Relaxed structures from a DFT study of a Ge vacancy near the interface of SiO2 on Si0.75Ge0.25(001) strained to Si

They can include metastable forms and reference structures, such as a clean host or a free molecule. Learned potentials proposed many of the starting structures, and made any amorphous part.

A periodic cell (Ge19H6O69Si113, charge -2), relaxed in r2SCAN:
207
Lattice="10.8886 0 0 0 10.8886 0 0.5327 0.1803 30.2467" pbc="T T T"
O 2.782 8.172 0.171
O 8.298 2.677 0.27
Si 1.631 7.074 0.64
Si 4.386 4.097 0.679
Si 3.902 9.293 0.669
Si 1.256 1.256 0.766
Si 7.219 1.538 0.806
Si 7.414 7.345 0.814
Si 9.109 9.079 0.784
Si 9.412 3.745 0.873
Si 2.785 5.389 1.887
Si 8.291 5.483 2.016
Si 0.059 8.169 2.005
Si 5.535 8.177 1.995
Si 2.786 10.889 2.025
Si 5.652 2.742 2.095
Si 8.251 10.818 2.138
Si 10.889 2.567 2.23
Si 4.148 6.754 3.326
Si 4.182 1.375 3.367
Si 1.466 4.042 3.355
Si 9.662 6.775 3.423
Si 1.419 9.515 3.402
Si 6.971 4.102 3.462
Si 6.812 9.521 3.458
Si 9.566 1.235 3.58
Si 2.839 2.731 4.747
Si 2.786 8.132 4.741
Ge 0.101 5.375 4.807
Ge 5.51 5.431 4.787
Si 8.255 8.153 4.765
Ge 5.465 10.881 4.84
Si 8.262 2.687 4.867
Ge 10.954 10.769 4.913
Ge 1.478 1.364 6.183
Si 9.625 4.023 6.226
Si 4.158 4.06 6.18
Ge 1.421 6.808 6.245
Ge 6.91 6.817 6.213
Si 4.105 9.47 6.183
Ge 6.893 1.318 6.286
Si 9.545 9.426 6.284
Si 5.513 2.745 7.579
Si 10.976 2.679 7.601
Si 2.84 5.427 7.571
Si 8.286 5.399 7.576
Si 5.502 8.194 7.58
Si 2.785 10.841 7.573
Si 10.829 8.077 7.71
Si 8.205 10.743 7.708
Si 4.141 1.378 8.876
Si 1.495 4.043 8.903
Si 6.897 4.087 8.928
Si 4.197 6.792 8.932
Si 1.406 9.475 8.927
Si 9.588 1.315 8.958
Si 6.875 9.314 9.139
Si 9.391 6.757 9.15
Ge 5.505 10.925 10.246
Si 2.9 2.768 10.283
Si 8.294 2.762 10.3
Ge 10.996 5.391 10.261
Ge 5.801 5.682 10.346
Si 2.854 8.203 10.277
Ge 10.883 10.759 10.354
Si 7.668 7.604 10.933
Ge 1.514 1.353 11.647
Si 4.329 4.174 11.604
Ge 6.898 1.413 11.695
Si 9.67 4.081 11.718
Ge 1.506 6.802 11.663
Si 9.403 9.294 11.654
Si 4.182 9.589 11.679
Si 5.843 8.29 12.684
Si 8.361 5.7 12.82
Si 11.082 2.744 13.029
Si 2.994 5.479 13.004
Si 10.949 8.145 13.001
Si 8.27 10.85 12.989
Si 5.581 2.86 13.108
Si 2.885 10.946 13.111
Si 4.471 6.971 14.149
Si 9.661 1.322 14.231
Si 7.086 4.29 14.307
Si 1.47 9.462 14.274
Si 1.624 4.104 14.353
Si 9.674 6.807 14.447
Si 6.885 9.557 14.371
Si 4.225 1.482 14.513
Si 2.949 8.178 15.547
Si 8.407 2.758 15.594
Si 10.95 10.771 15.559
Ge 5.834 5.786 15.723
Si 8.299 8.255 15.744
Ge 11.143 5.449 15.758
Si 3.066 3.021 15.909
Ge 5.609 10.962 15.854
O 1.117 0.888 16.319
Si 10.119 3.659 16.916
Si 4.269 4.673 16.99
Si 1.894 6.629 16.999
Si 4.003 9.626 17.03
Si 9.431 9.805 17.029
Si 7.335 1.247 17.052
Si 0.843 2.051 17.407
O 2.349 2.676 17.414
Ge 6.976 7.205 17.446
O 8.418 0.111 17.57
O 3.097 5.675 17.593
H 3.029 10.492 17.754
H 9.698 4.027 18.283
O 5.097 4.086 18.277
O 1.152 7.324 18.294
O 6.852 2.075 18.389
O 9.992 9.036 18.386
Si 5.378 8.58 18.557
O 0.354 1.295 18.766
Si 6.373 3.473 19.039
Si 10.687 7.737 19.067
O 7.617 4.518 19.151
O 9.655 6.472 19.154
Si 8.067 6.084 19.334
O 5.977 9.871 19.426
O 4.784 7.571 19.738
Si 10.938 1.294 20.338
O 5.861 3.167 20.537
O 11.132 8.185 20.57
O 9.349 1.23 20.721
O 4.67 0.835 20.95
O 0.671 2.655 20.926
O 7.812 6.371 20.947
Si 5.66 10.448 20.901
O 0.714 10.831 20.963
O 3.275 3.016 21.194
Si 4.605 7.714 21.338
Si 4.741 2.393 21.389
Si 10.949 9.461 21.537
O 1.619 5.009 21.644
O 7.046 10.948 21.551
O 3.089 7.3 21.732
Si 8.611 0.259 21.8
Si 1.813 3.388 21.783
O 4.951 9.251 21.751
O 9.355 9.709 21.751
O 5.576 6.733 22.179
Si 7.07 6.155 22.371
Si 2.369 6.113 22.556
O 7.012 4.597 22.849
O 5.232 2.57 22.929
O 0.745 9.177 22.968
O 8.775 0.886 23.28
O 1.59 2.852 23.291
O 3.498 5.272 23.36
O 7.769 6.989 23.583
O 1.374 6.738 23.661
Si 6.227 3.522 23.782
H 2.041 3.268 24.034
Si 0.681 8.106 24.167
O 7.236 2.559 24.601
O 10.058 7.761 24.556
Si 8.098 1.192 24.705
O 5.359 4.343 24.882
Si 3.942 5.112 24.895
Si 8.601 7.236 24.947
O 7.167 10.816 25.162
O 1.418 8.711 25.455
O 2.763 4.206 25.561
O 4.068 6.561 25.581
O 9.316 1.438 25.74
O 8.715 5.83 25.763
O 7.947 8.384 25.9
O 5.426 8.828 25.973
Si 6.868 9.567 26.168
H 2.856 10.644 26.206
O 0.749 2.691 26.386
Si 4.536 7.657 26.679
Si 2.143 9.458 26.691
Si 10.146 2.23 26.872
Si 2.023 3.57 26.857
O 9.342 3.606 27.205
Si 8.952 5.186 27.236
O 3.225 8.385 27.295
O 3.094 2.617 27.595
O 5.258 4.152 27.666
O 6.9 10.188 27.668
O 1.596 4.782 27.823
O 5.389 6.835 27.793
O 1.039 9.923 27.78
O 10.159 6.02 27.95
O 5.341 1.439 27.995
O 10.333 1.176 28.094
O 7.577 5.344 28.06
Si 4.545 2.817 28.28
Si 5.999 5.437 28.36
Si 6.122 0.224 28.756
Si 0.552 5.514 28.822
Si 10.997 10.758 28.819
O 9.887 9.754 29.447
O 1.355 6.714 29.539
H 7.661 7.296 29.623
O 5.07 10.179 29.561
O 7.191 0.927 29.727
O 4.401 3.116 29.86
O 10.88 4.427 29.866
O 5.747 5.347 29.96
O 0.973 0.35 30.083
H 2.337 2.414 30.067

A periodic cell (Ge19H6O69Si113, charge -1, net moment 1 μB), relaxed in r2SCAN:
207
Lattice="10.8886 0 0 0 10.8886 0 0.5327 0.1803 30.2467" pbc="T T T"
O 2.784 8.221 0.171
O 8.296 2.731 0.268
Si 1.63 7.122 0.623
Si 1.259 1.317 0.749
Si 4.386 4.132 0.668
Si 3.906 9.343 0.656
Si 7.222 1.587 0.794
Si 7.417 7.418 0.799
Si 9.121 9.139 0.787
Si 9.409 3.803 0.861
Si 2.786 5.437 1.875
Si 2.798 0.065 2.003
Si 8.29 5.554 1.994
Si 0.07 8.224 2
Si 5.541 8.242 1.992
Si 5.657 2.791 2.091
Si 8.261 10.883 2.138
Si 10.891 2.63 2.217
Si 4.155 6.808 3.307
Si 4.184 1.43 3.363
Si 1.463 4.101 3.355
Si 6.967 4.186 3.433
Si 9.663 6.835 3.411
Si 1.438 9.581 3.38
Si 6.816 9.594 3.456
Si 9.568 1.315 3.574
Si 2.846 2.792 4.743
Si 2.811 8.197 4.718
Si 8.257 8.216 4.749
Ge 5.478 0.07 4.849
Si 8.269 2.803 4.838
Ge 0.098 5.444 4.806
Ge 5.501 5.486 4.781
Ge 0.086 10.844 4.878
Ge 1.484 1.427 6.175
Si 4.155 4.119 6.191
Si 9.612 4.114 6.244
Ge 1.452 6.871 6.218
Ge 6.907 6.877 6.197
Si 4.128 9.521 6.179
Si 9.565 9.506 6.233
Ge 6.887 1.479 6.255
Si 2.809 10.899 7.547
Si 10.979 2.76 7.583
Si 5.521 2.862 7.639
Si 2.84 5.484 7.579
Si 8.246 5.481 7.612
Si 5.506 8.22 7.589
Si 10.877 8.171 7.648
Si 8.255 10.918 7.584
Si 4.137 1.434 8.871
Si 9.602 1.408 8.939
Si 1.468 4.112 8.915
Si 1.434 9.542 8.897
Si 6.894 9.564 8.95
Si 4.202 6.815 8.971
Si 6.876 4.232 9.059
Si 9.454 6.863 9.079
Ge 5.488 0.08 10.247
Si 2.851 2.773 10.276
Si 8.265 2.79 10.313
Ge 10.953 5.448 10.294
Si 2.824 8.216 10.251
Ge 10.972 10.887 10.301
Si 8.005 8.191 10.53
Ge 5.635 5.711 10.6
Si 4.273 9.47 11.62
Si 9.588 9.486 11.632
Ge 1.577 1.335 11.669
Ge 6.893 1.413 11.709
Si 4.234 4.081 11.65
Si 9.668 4.054 11.718
Ge 1.525 6.794 11.676
Si 5.933 7.939 12.441
Si 2.942 5.411 13.045
Si 10.941 8.111 12.987
Si 8.263 10.834 12.981
Si 11.088 2.694 13.056
Si 5.532 2.784 13.14
Si 8.351 5.403 13.117
Si 2.942 10.829 13.097
Si 4.471 6.883 14.118
Si 6.914 9.362 14.213
Si 9.649 1.274 14.253
Si 1.475 9.398 14.283
Si 1.604 4.04 14.401
Si 4.226 1.371 14.528
Si 7 4.102 14.489
Si 9.672 6.779 14.471
Si 2.95 8.087 15.536
Si 10.951 10.716 15.567
Si 8.415 2.637 15.69
Si 8.289 8.2 15.744
Ge 11.126 5.395 15.787
Ge 5.793 5.74 15.769
Ge 5.659 10.8 15.758
Si 3.076 2.931 15.931
O 1.102 0.854 16.311
Si 10.116 3.611 16.967
Si 4.247 4.599 17.028
Si 1.883 6.566 17.029
Si 4.025 9.548 16.983
Si 9.436 9.727 17.044
Si 7.329 1.113 17.079
Si 0.845 1.997 17.427
O 2.361 2.598 17.435
Ge 6.974 7.151 17.461
O 3.057 5.581 17.617
H 3.072 10.485 17.644
O 8.409 10.886 17.626
O 5.076 4.015 18.309
H 9.718 3.965 18.342
O 1.159 7.259 18.328
O 6.781 1.973 18.369
O 9.996 8.941 18.378
Si 5.367 8.54 18.56
O 0.343 1.23 18.766
Si 6.361 3.385 19.045
O 7.607 4.435 19.121
Si 10.683 7.658 19.094
O 9.655 6.388 19.153
Si 8.065 5.998 19.333
O 5.941 9.844 19.416
O 4.755 7.532 19.722
Si 10.945 1.239 20.346
O 5.888 3.083 20.552
O 11.099 8.123 20.595
O 9.355 1.184 20.72
O 0.697 2.595 20.921
O 7.8 6.303 20.932
Si 5.651 10.404 20.909
O 4.656 0.786 20.986
O 0.718 10.768 20.951
O 3.294 2.996 21.188
Si 4.584 7.666 21.328
Si 4.745 2.347 21.413
O 7.05 10.897 21.532
Si 10.947 9.414 21.554
O 1.611 4.964 21.652
O 3.066 7.263 21.719
O 4.953 9.195 21.747
Si 8.609 0.228 21.808
Si 1.827 3.344 21.785
O 9.358 9.68 21.784
O 5.556 6.671 22.143
Si 7.053 6.113 22.363
Si 2.355 6.079 22.558
O 7.009 4.56 22.844
O 5.228 2.541 22.951
O 0.765 9.143 22.974
O 8.758 0.89 23.271
O 1.618 2.799 23.291
O 3.499 5.258 23.359
O 7.73 6.97 23.569
O 1.362 6.701 23.667
Si 6.222 3.503 23.796
H 2.053 3.232 24.033
Si 0.665 8.069 24.171
O 10.027 7.74 24.508
O 7.235 2.556 24.623
Si 8.106 1.195 24.708
O 5.36 4.343 24.885
Si 3.948 5.119 24.894
Si 8.574 7.226 24.927
O 7.181 10.817 25.164
O 1.365 8.659 25.485
O 2.767 4.223 25.567
O 4.083 6.574 25.568
O 9.334 1.45 25.73
O 8.694 5.826 25.751
O 7.936 8.378 25.886
O 5.422 8.853 25.977
H 2.822 10.62 26.133
Si 6.873 9.573 26.167
O 0.751 2.723 26.392
Si 4.535 7.673 26.671
Si 2.124 9.449 26.674
Si 10.148 2.254 26.865
Si 2.029 3.595 26.863
O 9.334 3.622 27.206
Si 8.949 5.203 27.227
O 3.218 8.394 27.285
O 3.099 2.641 27.604
O 5.268 4.18 27.669
O 6.915 10.204 27.668
O 1.613 4.812 27.832
O 5.39 6.86 27.791
O 1.052 9.953 27.781
O 10.166 6.043 27.921
O 5.357 1.469 27.986
O 10.336 1.207 28.093
O 7.587 5.377 28.074
Si 4.555 2.843 28.275
Si 6.006 5.467 28.357
Si 6.138 0.253 28.743
Si 0.556 5.555 28.805
Si 11.012 10.796 28.811
O 1.349 6.762 29.53
O 9.902 9.799 29.453
H 7.659 7.377 29.608
O 5.081 10.216 29.552
O 7.199 0.96 29.727
O 4.415 3.139 29.86
O 10.879 4.481 29.861
O 5.748 5.385 29.96
O 0.989 0.397 30.076
H 2.326 2.487 30.056

A periodic cell (Ge19H6O69Si113, charge -1, net moment 1 μB), relaxed in r2SCAN:
207
Lattice="10.8886 0 0 0 10.8886 0 0.5327 0.1803 30.2467" pbc="T T T"
O 8.334 2.715 0.249
O 2.819 8.205 0.152
Si 4.413 4.126 0.647
Si 1.663 7.108 0.604
Si 3.94 9.325 0.641
Si 1.288 1.289 0.723
Si 7.255 1.573 0.769
Si 9.447 3.785 0.846
Si 7.457 7.385 0.775
Si 9.147 9.109 0.756
Si 2.82 5.423 1.853
Si 2.831 0.046 1.982
Si 8.33 5.53 1.981
Si 0.1 8.208 1.973
Si 5.584 8.213 1.957
Si 5.69 2.779 2.061
Si 8.293 10.855 2.101
Si 0.049 2.614 2.189
Si 4.221 1.415 3.333
Si 1.51 4.078 3.326
Si 4.206 6.784 3.273
Si 7.008 4.155 3.412
Si 9.71 6.812 3.391
Si 1.47 9.558 3.352
Si 6.855 9.564 3.424
Si 9.614 1.279 3.528
Si 2.883 2.769 4.723
Si 2.864 8.178 4.668
Si 8.3 8.193 4.72
Ge 5.514 0.046 4.806
Si 8.316 2.753 4.795
Ge 0.16 5.419 4.775
Ge 5.54 5.455 4.754
Ge 0.126 10.825 4.852
Si 4.148 9.52 6.139
Ge 1.523 1.402 6.16
Ge 6.935 1.426 6.214
Si 4.198 4.088 6.171
Si 9.68 4.055 6.18
Ge 1.545 6.841 6.166
Ge 6.949 6.847 6.158
Si 9.611 9.481 6.203
Si 8.318 5.417 7.513
Si 5.527 8.212 7.517
Si 0.137 2.726 7.578
Si 5.562 2.798 7.587
Si 2.903 5.462 7.573
Si 10.985 8.152 7.56
Si 2.843 10.886 7.55
Si 8.29 10.873 7.571
Si 4.191 1.403 8.883
Si 9.637 1.365 8.931
Si 1.533 4.077 8.906
Si 6.937 4.165 8.943
Si 4.274 6.823 8.943
Si 9.599 6.801 8.903
Si 1.47 9.517 8.9
Si 6.921 9.493 8.909
Si 2.947 2.804 10.298
Si 8.287 2.765 10.281
Ge 10.996 5.416 10.26
Si 8.039 7.923 10.28
Si 2.865 8.19 10.26
Ge 10.943 10.809 10.321
Ge 5.535 10.905 10.256
Ge 5.919 5.805 10.432
Ge 1.545 1.376 11.641
Si 4.37 4.214 11.623
Si 9.466 9.34 11.585
Ge 6.894 1.416 11.699
Si 9.612 4.112 11.691
Ge 1.519 6.792 11.669
Si 4.22 9.516 11.666
Si 11.034 2.729 13.034
Si 2.951 5.43 13.035
Si 5.642 8.142 12.96
Si 10.907 8.096 12.979
Si 8.222 10.789 12.957
Si 5.54 2.818 13.129
Si 8.273 5.486 13.099
Si 2.879 10.888 13.117
Si 9.608 1.27 14.213
Si 1.414 9.42 14.28
Si 1.577 4.06 14.375
Si 4.29 6.884 14.352
Si 6.879 9.498 14.403
Si 4.197 1.428 14.526
Si 6.984 4.136 14.495
Si 9.639 6.791 14.486
Si 10.9 10.744 15.563
Si 8.383 2.632 15.676
Si 2.804 8.152 15.677
Ge 11.108 5.404 15.794
Ge 5.768 5.73 15.844
Si 8.277 8.216 15.801
Si 3.034 2.971 15.926
Ge 5.587 10.918 15.879
O 1.07 0.874 16.294
Si 10.082 3.611 16.95
Si 7.309 1.156 17.139
Si 4.209 4.596 17.082
Si 1.821 6.568 17.112
Si 3.956 9.616 17.066
Si 9.421 9.752 17.083
Si 0.812 2.004 17.424
O 2.322 2.616 17.428
Ge 6.934 7.182 17.494
O 3.03 5.599 17.659
O 8.377 10.901 17.656
H 3.032 10.536 17.788
H 9.644 3.979 18.311
O 6.817 2.012 18.446
O 5.01 3.968 18.36
O 1.112 7.21 18.436
O 10.008 8.976 18.415
Si 5.333 8.571 18.593
O 11.212 1.222 18.76
Si 6.326 3.406 19.1
O 7.547 4.482 19.154
O 9.593 6.423 19.188
Si 10.639 7.675 19.156
Si 8.008 6.039 19.37
O 5.925 9.863 19.451
O 4.744 7.548 19.753
Si 10.924 1.247 20.341
O 5.861 3.108 20.609
O 9.334 1.191 20.713
O 11.045 8.14 20.657
O 0.672 2.613 20.898
Si 5.637 10.418 20.947
O 4.642 0.799 21.024
O 7.756 6.34 20.968
O 0.701 10.787 20.966
O 3.264 2.993 21.229
Si 4.563 7.681 21.359
Si 4.719 2.358 21.459
O 1.589 4.98 21.63
Si 10.932 9.446 21.601
O 7.037 10.908 21.567
O 3.038 7.284 21.727
Si 8.594 0.265 21.831
Si 1.787 3.36 21.785
O 4.938 9.207 21.78
O 9.351 9.723 21.857
O 5.519 6.677 22.184
Si 7.018 6.124 22.397
Si 2.327 6.088 22.549
O 6.995 4.565 22.864
O 5.203 2.549 22.998
O 0.782 9.175 23.006
O 8.739 0.976 23.27
O 1.536 2.835 23.291
O 3.47 5.261 23.348
O 7.695 6.98 23.6
O 1.332 6.702 23.658
Si 6.206 3.517 23.826
H 1.992 3.249 24.032
Si 0.658 8.075 24.177
O 10.01 7.764 24.481
Si 8.092 1.219 24.722
O 7.206 2.574 24.674
O 5.347 4.386 24.892
Si 3.921 5.134 24.883
Si 8.575 7.233 24.934
O 7.189 10.813 25.143
O 2.755 4.215 25.546
O 1.356 8.623 25.509
O 4.038 6.592 25.558
O 9.322 1.452 25.745
O 8.727 5.829 25.744
O 7.949 8.378 25.905
O 5.433 8.846 25.948
H 2.815 10.611 26.076
Si 6.879 9.573 26.152
O 0.757 2.706 26.388
Si 4.537 7.679 26.653
Si 2.133 9.451 26.66
Si 2.032 3.585 26.849
Si 10.154 2.251 26.872
O 9.353 3.626 27.211
Si 8.968 5.206 27.223
O 3.241 8.421 27.285
O 3.111 2.637 27.584
O 6.921 10.205 27.648
O 5.28 4.173 27.651
O 1.622 4.809 27.809
O 5.396 6.853 27.76
O 1.077 9.974 27.769
O 10.178 6.047 27.926
O 5.365 1.464 27.972
O 7.596 5.379 28.049
O 10.344 1.206 28.101
Si 4.565 2.839 28.259
Si 6.015 5.464 28.332
Si 6.153 0.253 28.727
Si 0.577 5.553 28.793
Si 11.021 10.787 28.804
O 9.916 9.769 29.42
O 1.38 6.756 29.51
O 5.105 10.212 29.541
H 7.705 7.332 29.585
O 7.225 0.961 29.697
O 4.425 3.137 29.843
O 10.914 4.471 29.848
O 5.764 5.383 29.935
H 2.35 2.428 29.996
O 0.979 0.366 30.091

A periodic cell (Ge19H6O69Si113, charge -1, net moment 1 μB), relaxed in r2SCAN:
207
Lattice="10.8886 0 0 0 10.8886 0 0.5327 0.1803 30.2467" pbc="T T T"
O 2.824 8.211 0.145
O 8.336 2.722 0.243
Si 4.416 4.129 0.641
Si 1.665 7.116 0.595
Si 3.947 9.332 0.628
Si 1.294 1.299 0.712
Si 7.26 1.577 0.763
Si 9.449 3.796 0.834
Si 7.464 7.395 0.769
Si 9.155 9.121 0.754
Si 2.82 5.429 1.844
Si 5.588 8.221 1.948
Si 2.841 0.056 1.966
Si 8.333 5.538 1.973
Si 0.109 8.216 1.971
Si 5.694 2.78 2.054
Si 8.301 10.868 2.101
Si 0.055 2.628 2.175
Si 4.224 1.419 3.33
Si 1.512 4.084 3.323
Si 4.206 6.79 3.259
Si 1.488 9.57 3.34
Si 7.01 4.159 3.398
Si 9.716 6.817 3.384
Si 6.858 9.571 3.416
Si 9.623 1.304 3.52
Si 2.884 2.774 4.724
Ge 5.53 5.449 4.731
Si 2.878 8.188 4.665
Si 8.306 8.201 4.712
Ge 5.514 0.047 4.806
Si 8.322 2.776 4.795
Ge 0.16 5.422 4.778
Ge 0.149 10.851 4.826
Ge 6.936 6.837 6.12
Ge 1.531 1.412 6.17
Ge 6.934 1.435 6.197
Si 4.199 4.092 6.171
Si 9.68 4.075 6.201
Ge 1.553 6.844 6.155
Si 4.16 9.521 6.154
Si 9.639 9.51 6.162
Si 8.31 5.474 7.528
Si 5.577 8.208 7.526
Si 10.984 8.173 7.536
Si 8.31 10.88 7.541
Si 11.014 2.725 7.593
Si 5.565 2.792 7.586
Si 2.9 5.471 7.579
Si 2.838 10.875 7.564
Si 9.645 1.337 8.947
Si 4.227 1.361 8.877
Si 1.491 4.118 8.902
Si 6.966 4.142 8.934
Si 4.264 6.853 8.944
Si 9.458 7.011 8.877
Si 7.118 9.361 8.867
Si 1.443 9.523 8.917
Ge 5.642 10.807 10.247
Si 2.898 2.754 10.302
Si 8.306 2.751 10.29
Ge 10.892 5.531 10.252
Si 2.855 8.209 10.274
Ge 5.76 5.624 10.384
Ge 10.838 10.703 10.378
Ge 1.488 1.323 11.635
Si 9.263 9.124 11.576
Ge 6.914 1.389 11.699
Si 4.293 4.138 11.659
Si 9.639 4.102 11.699
Ge 1.491 6.811 11.672
Si 7.277 7.122 11.672
Si 4.204 9.551 11.677
Si 11.041 2.721 13.012
Si 2.92 5.435 13.042
Si 10.877 8.11 12.992
Si 5.626 8.212 12.972
Si 8.233 10.753 12.965
Si 5.542 2.788 13.136
Si 8.31 5.498 13.074
Si 2.861 10.905 13.103
Si 9.613 1.264 14.201
Si 4.288 6.892 14.338
Si 1.405 9.427 14.273
Si 1.56 4.054 14.378
Si 6.86 9.542 14.446
Si 4.18 1.426 14.533
Si 6.988 4.147 14.468
Si 9.66 6.784 14.514
Si 10.903 10.75 15.56
Si 8.375 2.637 15.65
Si 2.802 8.155 15.661
Ge 11.101 5.392 15.814
Ge 5.771 5.734 15.823
Si 8.271 8.22 15.798
Si 3.026 2.979 15.922
Ge 5.559 10.932 15.911
O 1.081 0.869 16.299
Si 10.07 3.594 16.952
Si 7.303 1.171 17.129
Si 4.212 4.605 17.066
Si 1.823 6.572 17.1
Si 3.933 9.609 17.079
Si 9.417 9.761 17.074
Si 0.813 2.001 17.424
O 2.317 2.629 17.426
Ge 6.93 7.186 17.485
O 3.04 5.613 17.648
O 8.374 10.916 17.638
H 2.998 10.507 17.814
O 5.019 3.979 18.342
H 9.625 3.953 18.312
O 6.829 2.027 18.442
O 1.113 7.224 18.419
O 10.005 8.989 18.409
Si 5.329 8.568 18.59
O 0.336 1.22 18.765
Si 6.329 3.42 19.092
Si 10.64 7.687 19.143
O 7.55 4.494 19.153
O 9.595 6.434 19.177
Si 8.009 6.052 19.361
O 5.927 9.862 19.444
O 4.752 7.545 19.756
Si 10.929 1.249 20.343
O 5.856 3.125 20.598
O 11.051 8.146 20.646
O 9.338 1.19 20.707
O 0.671 2.616 20.903
Si 5.639 10.423 20.937
O 4.649 0.807 21.01
O 7.757 6.355 20.96
O 0.705 10.79 20.973
O 3.264 2.994 21.23
Si 4.567 7.688 21.36
Si 4.723 2.365 21.45
O 1.592 4.984 21.632
Si 10.935 9.445 21.596
O 7.04 10.909 21.56
O 3.043 7.288 21.728
Si 8.598 0.263 21.823
Si 1.788 3.363 21.786
O 4.936 9.217 21.775
O 9.354 9.72 21.85
O 5.526 6.692 22.192
Si 7.026 6.135 22.391
Si 2.335 6.09 22.549
O 7.001 4.575 22.857
O 5.215 2.552 22.988
O 0.782 9.17 23.001
O 8.746 0.974 23.262
O 1.54 2.84 23.294
O 3.481 5.262 23.342
O 7.713 6.988 23.59
O 1.346 6.702 23.664
Si 6.215 3.523 23.816
H 1.998 3.254 24.032
Si 0.669 8.075 24.178
O 10.025 7.758 24.496
Si 8.101 1.224 24.713
O 7.219 2.581 24.663
O 5.355 4.384 24.887
Si 3.932 5.138 24.878
Si 8.582 7.235 24.931
O 7.195 10.82 25.137
O 2.762 4.224 25.543
O 1.371 8.636 25.503
O 4.054 6.594 25.553
O 9.332 1.456 25.736
O 8.717 5.828 25.74
O 7.956 8.383 25.898
O 5.44 8.853 25.946
Si 6.887 9.579 26.145
H 2.832 10.618 26.085
O 0.765 2.714 26.385
Si 4.548 7.683 26.649
Si 2.146 9.456 26.66
Si 2.042 3.591 26.845
Si 10.162 2.255 26.864
O 9.358 3.628 27.204
Si 8.973 5.208 27.216
O 3.251 8.42 27.283
O 3.123 2.641 27.574
O 5.293 4.178 27.647
O 6.934 10.21 27.642
O 1.636 4.811 27.811
O 5.41 6.858 27.755
O 1.088 9.976 27.77
O 10.191 6.052 27.904
O 5.378 1.47 27.966
O 10.352 1.209 28.092
O 7.609 5.381 28.058
Si 4.576 2.844 28.251
Si 6.026 5.469 28.331
Si 6.163 0.257 28.719
Si 0.583 5.56 28.781
Si 11.027 10.791 28.799
O 9.922 9.774 29.416
O 1.381 6.766 29.501
O 5.112 10.213 29.526
H 7.715 7.344 29.578
O 7.233 0.96 29.694
O 4.43 3.142 29.836
O 10.91 4.483 29.834
O 5.768 5.389 29.933
H 2.352 2.433 29.978
O 0.979 0.373 30.089
